Relaxed crystal structures

RbMnCrF6 (F-43m), relaxed in PBE:
{"group": "F-43m", "cell": {"a": 8.169}, "sites": [["Cr", "4a", 0, 0, 0], ["Mn", "4b", 0.5, 0.5, 0.5], ["Rb", "4c", 0.25, 0.25, 0.25], ["F", "24f", 0.2399, 0, 0]]}

TlMnCrF6 (F-43m), relaxed in PBE:
{"group": "F-43m", "cell": {"a": 8.192}, "sites": [["Cr", "4a", 0, 0, 0], ["Mn", "4b", 0.5, 0.5, 0.5], ["Tl", "4c", 0.25, 0.25, 0.25], ["F", "24f", 0.2394, 0, 0]]}

RbMnCrF6 (Imma), relaxed in PBE:
{"group": "Imma", "cell": {"a": 7.46, "b": 7.447, "c": 10.653}, "sites": [["Mn", "4a", 0, 0, 0], ["Cr", "4c", 0.25, 0.25, 0.25], ["Rb", "4e", 0, 0.25, 0.6344], ["F", "4e", 0, 0.25, 0.9156], ["F", "4e", 0, 0.25, 0.3002], ["F", "16j", 0.2121, 0.0651, 0.1271]]}

RbMnMoF6 (F-43m), relaxed in PBE:
{"group": "F-43m", "cell": {"a": 8.42}, "sites": [["Mo", "4a", 0, 0, 0], ["Mn", "4b", 0.5, 0.5, 0.5], ["Rb", "4c", 0.25, 0.25, 0.25], ["F", "24f", 0.2461, 0, 0]]}
